Relaxed surfaces of AgIn5S8 (Pmma)

Miller indices refer to the conventional cell with roughly a = 7.7 Å, b = 7.7 Å, c = 10.9 Å. A slab's termination, or an adsorbate's site, needn't be the most stable one. Unless it was free, the lattice is the bulk crystal's, which may come from another functional.

A (001) slab (2 Ag, 10 In and 16 S atoms), relaxed in r2SCAN with the first 14 atoms held:
28
Lattice="7.6911 0 0 0 7.7049 0 0 0 23.957" pbc="T T F"
S 5.768 1.838 9.901
S 5.768 5.866 9.901
In 0 0 9.978
In 3.846 0 9.978
S 1.923 1.838 10.056
S 1.923 5.866 10.056
In 5.768 3.852 11.372
S 0.119 0 12.541
S 3.727 0 12.541
S 0.132 3.852 12.749
S 3.713 3.852 12.749
In 1.923 1.842 12.757
In 1.923 5.863 12.757
Ag 5.768 0 14.105
S 4.023 3.852 6.996
S 7.513 3.852 6.996
S 4.005 0 7.372
S 7.531 0 7.372
In 5.768 1.913 7.386
In 5.768 5.792 7.386
In 1.923 3.852 8.434
S 1.923 2.266 15.336
In 4.088 3.852 15.313
In 7.448 3.852 15.313
S 1.923 5.439 15.336
S 5.768 2.047 15.723
S 5.768 5.658 15.723
Ag 1.923 0 15.793

A (001) slab (4 Ag, 20 In and 32 S atoms), relaxed in r2SCAN with the first 26 atoms held:
56
Lattice="7.7049 0 0 0 15.3821 0 0 0 25.3052" pbc="T T F"
S 3.852 0.132 11.208
In 1.842 1.923 11.2
In 5.863 1.923 11.2
S 3.852 3.713 11.208
S 3.852 7.823 11.208
In 1.842 9.614 11.2
In 5.863 9.614 11.2
S 3.852 11.404 11.208
S 0 0.119 11.416
S 0 3.727 11.416
S 0 7.81 11.416
S 0 11.418 11.416
In 3.852 5.768 12.585
In 3.852 13.459 12.585
S 1.838 1.923 13.901
S 5.866 1.923 13.901
S 1.838 9.614 13.901
S 5.866 9.614 13.901
In 0 0 13.978
In 0 3.846 13.978
In 0 7.691 13.978
In 0 11.537 13.978
S 1.838 5.768 14.056
S 5.866 5.768 14.056
S 1.838 13.459 14.056
S 5.866 13.459 14.056
S 2.095 5.706 8.202
S 5.61 5.706 8.202
Ag 0 9.614 8.177
S 2.095 13.521 8.202
S 5.61 13.521 8.202
In 3.852 3.878 8.602
In 3.852 7.399 8.632
S 2.27 9.614 8.64
S 5.435 9.614 8.64
In 3.852 11.828 8.632
In 3.852 15.35 8.602
S 2.094 1.923 8.663
S 5.611 1.923 8.663
Ag 0 5.72 9.597
Ag 0 13.508 9.597
In 3.852 9.614 15.447
In 3.852 1.923 15.497
In 1.998 5.892 16.555
In 5.707 5.892 16.555
S 0 7.554 16.587
S 0 11.674 16.587
In 1.998 13.336 16.555
In 5.707 13.336 16.555
S 0 4.19 16.668
S 0 15.038 16.668
S 3.852 4.067 16.959
S 3.852 7.611 17.035
S 3.852 11.617 17.035
S 3.852 15.161 16.959
Ag 0 1.923 17.102

A (111) slab (6 Ag, 30 In and 48 S atoms), relaxed in r2SCAN with the first 33 atoms held:
84
Lattice="10.8866 0 0 5.4335 12.1882 0 0 0 28.5223" pbc="T T F"
Ag 12.264 4.317 11.582
S 5.556 2.538 12.11
S 8.273 8.552 12.07
S 10.822 2.272 12.176
In 10.961 8.477 12.204
In 8.244 2.476 12.251
S 13.539 8.66 12.322
In 4.104 0.656 12.796
S 8.071 4.834 13.235
In 5.463 4.895 13.391
S 10.963 10.892 13.412
In 13.623 10.989 13.391
S 5.396 11.087 13.371
S 2.854 4.957 13.548
In 6.821 9.135 13.987
S 8.273 1.131 14.461
In 13.568 7.315 14.532
In 10.851 1.314 14.579
S 10.99 7.519 14.607
S 2.653 1.238 14.713
S 5.369 7.253 14.673
Ag 9.548 5.474 15.201
S 13.566 9.732 15.736
In 2.746 3.68 15.827
S 5.355 3.842 15.781
In 10.906 9.774 15.827
S 11.024 3.518 15.872
S 8.247 9.816 15.917
Ag 6.831 1.886 16.452
S 2.84 6.121 16.941
S 0.123 0.107 16.98
S 10.822 12.029 17.046
In 5.527 6.046 17.074
S 13.831 11.194 6.995
S 5.1 4.711 7.186
S 11.214 5 7.304
S 7.737 11.071 7.357
In 2.848 5.255 7.807
In 5.218 11.059 7.76
S 13.36 7.638 8.237
S 5.402 1.258 8.356
S 8.394 7.32 8.605
In 2.924 1.011 8.749
S 11.17 1.26 8.684
In 10.95 7.263 8.702
In 12.397 11.562 8.969
In 10.599 3.612 9.21
In 5.446 3.686 9.433
In 8.104 9.638 9.535
S 2.814 3.46 9.677
S 10.787 9.728 9.762
S 8.209 3.669 9.862
S 5.523 9.809 9.898
Ag 3.909 7.685 10.296
S 5.523 5.853 10.936
In 8.085 6.111 10.933
S 8.289 0.043 11.032
S 10.761 6.201 11.019
S 8.11 12.003 10.965
In 5.471 12.16 11.004
S 8.103 6.352 17.089
In 8.197 12.174 17.09
In 14.983 10.436 17.615
S 2.655 2.352 18.125
S 5.525 8.475 18.206
S 8.35 2.682 18.315
In 10.961 2.673 18.423
S 10.857 8.654 18.382
In 8.163 8.527 18.455
In 12.442 6.718 19.05
S 5.646 4.783 19.348
In 8.261 5.123 19.263
In 11.095 11.064 19.345
S 8.398 10.877 19.393
Ag 4.725 2.421 19.513
S 13.683 10.755 19.649
S 10.802 4.947 19.674
In 8.289 1.008 20.184
In 5.241 7.051 20.34
Ag 6.583 12.035 20.363
S 7.733 7.25 20.728
S 10.571 1.616 20.848
S 5.917 0.8 20.938
S 13.825 7.225 21.025
